Relaxed structures: Bi3Nb on amorphous Al2O3

The learned potential PET-MAD made the oxide and the electrode by melting and quenching. DFT then relaxed the atoms toward forces of 0.1 eV/Å.

A periodic stack of oxide and electrode (Al58Bi29Nb10O87), relaxed in r2SCAN:
184
Lattice="10.5 0 0 0 10.5 0 0 0 27.9223" pbc="T T T"
O 6.217 3.724 0.258
Al 2.853 5.991 0.307
O 9.007 4.647 0.368
O 6.448 6.218 0.449
Al 0.308 0.625 0.459
Al 5.788 2.017 0.516
O 4.009 1.56 0.661
O 2.888 4.297 0.674
Al 3.552 10.316 0.837
O 1.722 9.993 0.865
Al 2.689 2.693 1.05
O 1.001 6.232 0.957
Al 1.131 8.066 1.078
Al 7.42 4.915 1.209
Al 5.647 7.741 1.208
O 9.781 8.411 1.306
Al 10.134 5.38 1.533
O 4.073 6.766 1.58
O 4.93 9.545 1.661
O 10.137 1.271 1.95
O 6.22 1.559 2.151
O 8.734 6.237 2.291
O 8.041 9.869 2.54
O 0.22 4.231 2.706
O 6.608 7.762 2.662
O 1.91 7.941 2.705
Al 8.451 8.091 2.745
Al 6.291 10.323 2.697
O 2.253 2.401 2.758
O 7.329 4.232 2.807
Al 0.478 2.508 2.95
Al 3.254 6.711 3.185
Al 9.177 0.532 3.402
Al 6.593 2.798 3.574
O 2.643 5.13 3.744
Al 8.037 5.606 3.904
O 7.798 1.52 4.06
O 4.849 3.061 4.101
Al 1.016 8.486 4.108
Al 3.022 3.314 4.208
O 10.139 9.596 4.211
O 10.307 1.692 4.322
Al 0.793 5.082 4.335
O 5.855 9.714 4.275
O 8.355 7.475 4.448
Al 6.043 7.782 4.423
O 4.191 7.508 4.512
O 6.378 5.975 4.651
O 9.468 4.983 4.778
O 0.855 6.863 4.838
O 2.178 9.404 5.037
O 1.367 3.547 5.138
O 7.069 3.457 5.378
O 3.326 1.911 5.631
Al 7.888 1.862 5.869
Al 0.33 2.283 5.884
Al 4.987 2.621 5.921
Al 3.349 8.294 5.886
Al 2.672 0.337 6.01
Al 5.887 10.04 6.018
Al 6.348 4.944 6.09
Al 10.054 9.972 6.068
O 6.591 8.361 6.203
O 8.587 0.292 6.287
O 6.128 1.277 6.306
Al 8.186 7.542 6.255
O 4.144 9.807 6.447
O 0.937 0.677 6.494
Al 9.276 4.707 6.536
O 9.338 2.912 6.622
Al 0.741 6.999 6.706
O 9.844 8.264 6.668
O 4.981 4.148 6.763
O 7.839 5.79 6.795
O 2.346 7.52 7.02
O 0.117 5.505 7.219
Bi 3.315 9.754 9.593
Bi 4.104 6.7 9.723
Bi 6.087 0.495 9.866
Bi 4.019 2.885 9.966
Bi 7.337 7.716 9.986
Bi 0.128 8.453 10.011
Bi 6.544 4.8 11.122
Bi 1.203 5.957 11.131
Nb 4.21 0.253 12.188
Nb 3.059 8.049 12.178
Nb 5.643 7.529 12.35
Bi 2.276 2.452 12.483
Bi 1.037 10.06 12.488
Bi 7.192 9.991 12.608
Bi 8.888 2.87 12.984
Bi 3.982 5.42 13.479
Bi 5.682 2.171 13.936
Bi 9.624 5.62 13.987
Nb 6.776 4.795 14.434
Bi 4.073 9.395 14.721
Bi 6.67 7.676 14.939
Bi 1.911 7.431 15.097
Nb 8.297 1.068 15.27
Bi 9.482 8.808 15.636
Bi 0.844 1.056 15.703
Bi 1.951 3.893 15.887
Nb 9.451 3.492 16.09
Nb 6.852 2.783 16.648
Nb 8.197 5.918 16.58
Bi 5.369 5.301 17.013
Bi 6.218 10.217 17.257
Bi 3.957 2.092 17.7
Nb 9.073 0.872 17.861
Bi 0.445 5.502 17.985
Bi 1.394 10.272 18.322
Bi 8.552 8.393 18.503
Nb 0.643 2.558 18.665
Bi 8.494 3.803 19.035
Bi 6.473 1.558 19.573
O 0.867 2.417 20.634
O 3.505 8.561 20.808
Al 10.279 1.05 21.139
O 6.463 6.945 21.057
O 1.685 5.029 21.41
O 0.633 9.885 21.363
Al 4.849 7.743 21.516
O 5.867 3.533 21.569
Al 5.984 5.24 21.727
O 9.6 7.317 21.729
Al 2.17 9.095 21.73
O 8.894 0.229 21.867
O 4.37 5.968 21.939
Al 0.553 6.276 21.935
Al 0.712 3.498 22.126
Al 7.847 7.112 22.18
Al 9.617 9.177 22.312
Al 3.17 4.731 22.528
O 1.667 7.536 22.54
O 9.941 2.275 22.625
O 6.668 0.925 22.702
O 5.317 8.947 22.757
O 2.258 3.167 22.899
Al 5.749 2.44 23.027
O 7.247 5.65 23.015
O 10.446 5.001 23.089
O 7.985 8.603 23.061
Al 8.344 1.539 23.185
O 2.564 10.03 23.228
Al 6.857 9.868 23.598
O 4.501 3.735 23.676
O 4.41 1.192 23.847
O 7.335 2.979 23.881
O 10.408 9.425 23.915
Al 4.277 9.832 23.9
Al 2.297 7.171 24.137
Al 3.182 2.383 24.164
O 2.92 5.575 24.157
Al 1.276 10.46 24.367
Al 7.338 4.619 24.451
O 8.187 0.424 24.682
Al 10.461 5.345 24.785
O 1.615 1.566 24.933
O 3.403 8.312 24.881
O 0.718 6.936 24.985
O 5.771 9.703 25.05
Al 4.109 4.728 25.213
O 8.786 5.083 25.373
Al 10.385 8.46 25.41
O 5.957 4.871 25.556
O 3.211 3.261 25.779
O 1.27 9.54 25.939
O 0.543 4.215 26.055
Al 1.583 2.788 26.245
Al 8.239 0.984 26.348
O 9.148 8.011 26.448
Al 2.792 8.794 26.446
O 9.023 2.442 26.544
Al 9.358 4.048 26.702
O 4.007 5.725 26.796
Al 5.827 9.859 26.77
O 4.069 9.785 27.127
O 6.559 0.957 27.175
Al 5.602 5.153 27.265
O 9.331 0.014 27.486
O 2.342 7.688 27.665
Al 8.665 8.867 27.841
O 1.346 2.04 27.851
O 6.804 8.796 27.857

A periodic stack of oxide and electrode (Al58Bi29Nb10O87), relaxed in r2SCAN:
184
Lattice="10.5 0 0 0 10.5 0 0 0 27.7458" pbc="T T T"
O 5.113 2.428 0.099
O 4.452 5.366 0.09
O 7.278 4.125 0.306
O 0.172 7.413 0.29
O 6.434 10.392 0.258
Al 6.307 8.683 0.472
Al 5.597 4.102 0.578
O 0.9 1.699 0.718
Al 1.096 3.458 0.93
O 8.002 8.171 0.902
Al 6.215 1.338 1.111
Al 2.963 5.329 1.086
O 0.999 9.602 1.254
O 4.866 8.434 1.407
Al 8.406 3.616 1.506
O 7.897 1.856 1.713
O 2.701 3.679 1.75
O 10.158 3.984 1.815
O 2.174 6.62 1.997
Al 0.79 7.888 2.011
Al 1.296 0.615 2.115
O 5.266 4.125 2.369
O 5.232 1.486 2.597
O 9.751 6.989 2.689
Al 8.149 7.785 2.722
O 2.812 1.077 2.843
Al 3.843 2.829 2.828
O 6.572 6.907 2.76
Al 8.59 0.732 2.905
O 8.092 4.675 2.872
Al 5.05 7.82 3.001
O 10.363 0.728 3.113
Al 6.443 5.187 3.215
O 7.993 9.568 3.166
Al 9.843 5.253 3.322
Al 4.296 0.329 3.548
O 4.161 6.487 3.756
Al 2.344 6.615 3.829
O 1.41 8.226 3.769
O 1.005 5.4 4.1
O 4.854 9.243 4.075
O 8.389 1.319 4.539
O 3.295 3.429 4.458
O 8.058 7.615 4.78
Al 10.35 0.877 4.918
O 6.453 5.216 4.949
Al 8.057 9.342 4.989
O 4.277 1.098 5.109
O 0.336 2.552 5.12
O 9.269 5.056 5.123
Al 0.693 8.833 5.339
O 9.68 9.788 5.401
O 1.459 -0.001 5.505
Al 1.848 3.316 5.599
Al 4.403 6.178 5.641
Al 7.907 6.128 5.682
O 2.645 6.41 5.66
Al 4.344 2.797 5.851
Al 0.943 5.978 5.906
Al 7.445 1.476 6.032
Al 5.209 9.189 5.987
O 6.819 10.186 5.964
Al 9.736 3.632 6.131
O 5.427 7.483 6.125
O 6.1 2.619 6.221
Al 2.971 0.525 6.251
O 0.251 7.476 6.295
O 4.578 4.573 6.514
Al 6.338 4.358 6.571
O 2.812 2.272 6.704
O 0.836 4.393 6.665
O 8.671 2.464 6.823
O 3.882 9.761 6.928
O 7.603 5.326 7.205
Bi 0.772 1.722 9.231
Bi 9.561 9.599 9.543
Bi 8.536 2.859 9.946
Bi 1.571 7.527 9.911
Bi 2.653 4.372 9.954
Bi 6.666 10.449 9.988
Bi 3.392 10.133 10.266
Bi 9.667 5.695 11.005
Bi 4.498 6.956 11.055
Bi 0.586 0.218 12.038
Nb 0.483 3.174 12.047
Bi 3.624 2.574 12.111
Nb 1.883 5.746 12.543
Nb 2.483 8.449 12.784
Bi 8.066 8.873 12.905
Bi 8.058 2.375 12.966
Bi 7.411 5.519 13.105
Bi 5.238 10.259 13.17
Nb 5.329 7.467 14.016
Nb 10.071 4.544 14.151
Bi 0.189 7.439 14.22
Bi 4.092 4.829 14.287
Nb 1.842 3 14.501
Bi 2.682 0.092 14.935
Bi 9.953 1.634 15.259
Nb 2.996 7.64 15.361
Nb 7.792 7.341 15.522
Nb 7.719 10.037 15.61
Bi 6.181 2.058 16.19
Nb 5.199 9.428 16.166
Bi 1.542 5.201 16.722
Bi 5.384 6.427 16.978
Bi 8.972 5.024 17.157
Bi 9.69 8.534 17.408
Bi 1.774 2.197 17.554
Bi 2.441 9.278 17.808
Bi 8.683 1.731 17.997
Bi 4.581 1.167 18.434
Bi 6.863 8.84 18.373
O 3.768 7.674 20.689
O 9.47 2.969 20.913
O 2.247 4.957 20.881
O 5.702 10.174 20.902
Al 2.542 6.592 21.189
O 0.883 7.474 21.249
Al 4.483 9.062 21.446
O 1.422 2.14 21.54
O 6.545 2.756 21.483
Al 8.128 3.724 21.533
O 8.255 5.594 21.531
O 2.924 10.041 21.56
Al 6.614 0.879 21.731
O 0.132 10.4 21.717
Al 9.627 6.845 21.795
Al 1.367 9.163 21.762
Al 10.191 1.724 21.866
Al 2.235 3.645 21.92
O 3.789 2.627 21.952
O 8.331 0.784 22.068
O 8.708 8.248 22.064
Al 2.742 1.161 22.185
Al 5.229 3.498 22.407
O 5.394 5.291 22.47
Al 9.138 9.814 22.534
Al 7.118 5.599 22.934
O 2.865 6.584 23.015
O 4.915 8.504 23.136
O 5.872 0.649 23.351
O 7.829 3.983 23.36
O 10.243 6.297 23.378
Al 4.629 6.715 23.529
O 1.32 8.783 23.515
O 10.285 2.41 23.622
O 2.141 0.876 23.837
O 2.235 3.796 23.76
Al 1.365 7.053 23.801
O 5.179 3.259 24.222
O 6.62 6.706 24.154
O 9.613 10.073 24.24
Al 8.91 3.094 24.511
Al 5.322 9.724 24.527
Al 0.908 10.191 24.614
Al 6.078 1.788 24.678
Al 1.42 2.341 24.655
Al 3.651 4.044 24.866
O 4.209 5.759 25.116
Al 9.821 5.957 25.106
O 7.826 1.738 25.17
O 7.079 9.401 25.154
O 1.002 6.47 25.434
Al 8.483 0.032 25.523
O 9.489 4.349 25.538
Al 7.19 7.657 25.48
O 5.003 0.775 25.609
O 4.3 8.658 25.62
O 0.614 1.218 25.793
O 2.966 2.811 25.945
O 8.854 7.272 25.935
O 1.351 9.321 26.117
Al 4.489 6.783 26.601
Al 2.999 9.116 26.708
Al 3.93 1.543 26.774
O 6.144 7.413 26.882
O 9.412 10 26.976
Al 1.362 6.574 27.11
O 2.92 7.38 27.25
Al 0.814 0.207 27.28
O 2.953 0.243 27.404
Al 9.281 8.276 27.441
O 1.591 4.926 27.7

A periodic stack of oxide and electrode (Al58Bi29Nb10O87), relaxed in r2SCAN:
184
Lattice="10.5 0 0 0 10.5 0 0 0 28.6142" pbc="T T T"
Al 1.786 8.391 0.049
O 2.098 1.433 0.101
O 8.257 9.791 0.111
Al 3.972 1.404 0.396
O 4.863 2.949 0.383
O 5.924 7.713 0.547
Al 9.522 5.492 0.585
Al 2.319 5.689 0.595
O 5.34 0.109 0.683
O 8.968 3.777 0.844
Al 4.671 8.984 0.817
Al 6.505 3.338 0.929
Al 10.01 9.788 0.883
Al 7.056 0.152 1.087
O 7.432 1.85 1.115
O 0.658 5.292 1.13
O 8.433 6.637 1.13
O 10.107 0.991 1.231
O 2.574 7.285 1.349
O 1.374 9.602 1.397
Al 1.484 0.963 1.734
O 6.051 4.977 1.691
Al 6.848 6.603 1.696
Al 9.149 2.314 1.943
O 2.829 4.73 2.135
O 3.296 1.424 2.208
O 9.671 8.832 2.292
O 4.28 9.05 2.543
O 0.621 2.719 2.626
Al 1.14 4.424 2.66
Al 4.506 4.857 2.681
O 7.064 9.839 2.725
Al 3.201 7.692 2.95
O 4.492 6.505 3.374
O 7.149 7.252 3.356
Al 8.295 8.661 3.364
Al 0.542 9.161 3.432
O 1.094 0.339 3.515
O 8.318 2.334 3.46
Al 4.002 2.124 3.683
O 4.913 3.595 3.742
Al 5.484 9.813 3.685
O 5.404 1.035 4.079
O 0.442 4.958 4.11
O 1.875 8.085 4.051
Al 0.993 1.925 4.213
Al 7.113 1.702 4.536
Al 5.78 7.054 4.522
O 9.579 8.762 4.625
O 2.549 2.689 4.668
O 5.432 8.666 4.963
O 7.839 0.386 5.431
O 0.032 1.667 5.605
O 6.189 5.777 5.646
O 2.692 5.871 5.629
O 6.867 2.901 5.831
Al 0.126 5.207 5.774
Al 1.957 7.431 5.806
Al 2.739 4.14 5.912
O 0.283 6.918 6.237
Al 9.236 0.675 6.343
Al 5.698 4.155 6.331
O 8.983 4.823 6.324
Al 9.572 8.213 6.304
O 1.099 3.968 6.71
O 4.144 3.717 6.755
Al 7.607 5.927 6.765
O 8.1 7.537 6.855
O 2.171 8.778 6.875
Al 8.112 3.405 6.991
O 10.043 9.757 7.085
Al 0.515 2.377 7.198
O 9.19 2.145 7.54
O 6.929 4.547 7.709
Al 1.255 9.956 7.73
O 1.484 1.151 7.869
Bi 6.475 9.794 8.173
Bi 4.621 7.444 8.781
Bi 5.858 1.035 10.646
Bi 0.526 9.732 10.633
Bi 0.191 2.82 10.663
Bi 3.624 9.454 10.838
Bi 10.361 6.308 10.929
Bi 7.821 9.269 10.886
Bi 6.478 6.489 11.037
Bi 2.914 6.176 11.707
Bi 3.18 2.931 11.771
Bi 8.733 2.825 12.922
Nb 1.092 1.151 13.09
Nb 0.914 4.53 13.284
Nb 1.974 8.604 13.371
Bi 8.976 6.071 13.676
Bi 5.187 7.451 13.854
Bi 4.058 0.32 13.956
Bi 5.126 4.131 14.11
Bi 9.547 9.746 14.075
Nb 2.558 2.719 14.921
Nb 2.775 6.002 14.886
Nb 10.214 1.962 15.29
Nb 1.512 0.04 15.715
Nb 3.317 8.563 15.816
Bi 0.439 7.728 16.009
Bi 6.921 1.809 16.051
Bi 0.463 4.613 16.177
Nb 4.143 0.877 16.847
Bi 6.742 5.643 16.772
Nb 4.313 3.624 16.918
Bi 6.44 9.166 16.907
Bi 9.748 0.261 17.747
Bi 3.778 6.322 17.765
Bi 1.814 2.381 18.031
Bi 7.815 3.28 18.49
Bi 2.277 9.669 18.578
Bi 5.245 10.157 19.502
Bi 5.052 2.663 19.574
O 9.377 5.575 20.41
O 0.71 8.139 21.342
Al 10.028 6.887 21.367
Al 10.009 4.362 21.461
O 0.398 2.818 21.657
O 3.271 4.082 22.053
O 8.866 0.493 22.204
O 0.584 5.543 22.208
O 8.655 7.752 22.226
O 6.442 5.782 22.342
O 2.401 1.084 22.444
Al 2.093 2.76 22.397
O 8.659 3.641 22.481
Al 9.548 2.003 22.584
Al 4.851 4.866 22.601
Al 1.388 8.51 22.864
Al 8.994 9.426 22.902
Al 2.108 5.42 23.117
O 3.79 6.15 23.156
O 3.011 9.123 23.2
Al 7.42 4.618 23.279
Al 7.202 7.267 23.284
O 5.9 3.731 23.638
Al 3.386 0.39 23.672
O 0.118 9.422 23.715
O 1.685 3.726 23.934
O 5.615 7.877 23.909
O 1.68 7.058 23.974
Al 3.825 7.712 24.007
O 7.705 9.084 24.084
O 9.899 2.044 24.322
O 3.828 2.076 24.349
O 7.978 5.948 24.415
O 4.647 10.237 24.773
Al 5.498 2.474 24.91
Al 6.148 9.312 24.85
O 6.987 1.581 25.213
Al 0.246 3.354 25.301
Al 3.005 3.5 25.305
O 10.476 5.139 25.369
Al 8.691 1.404 25.537
Al 0.283 9.432 25.465
O 2.719 5.314 25.612
Al 1.22 6.435 25.666
O 10.343 7.678 25.786
O 3.564 7.907 25.77
Al 9.07 6.301 25.886
O 1.762 10.238 26.005
O 4.652 3.514 26.108
O 9.301 10.279 26.091
O 1.673 2.68 26.211
Al 4.023 9.613 26.499
O 9.332 2.723 26.558
O 5.825 9.041 26.614
Al 3.573 6.386 26.795
O 7.985 7.559 26.798
O 5.383 6.114 26.91
Al 2.168 1.175 26.988
O 3.905 0.83 27.16
Al 8.926 8.965 27.297
Al 6.317 7.508 27.365
O 9.183 5.357 27.459
O 1.841 6.83 27.537
Al 5.076 4.31 27.609
Al 8.543 3.741 27.689
O 6.831 3.919 27.863
O 0.05 8.847 28.077
O 3.59 5.14 28.171
O 3.453 8.944 28.161
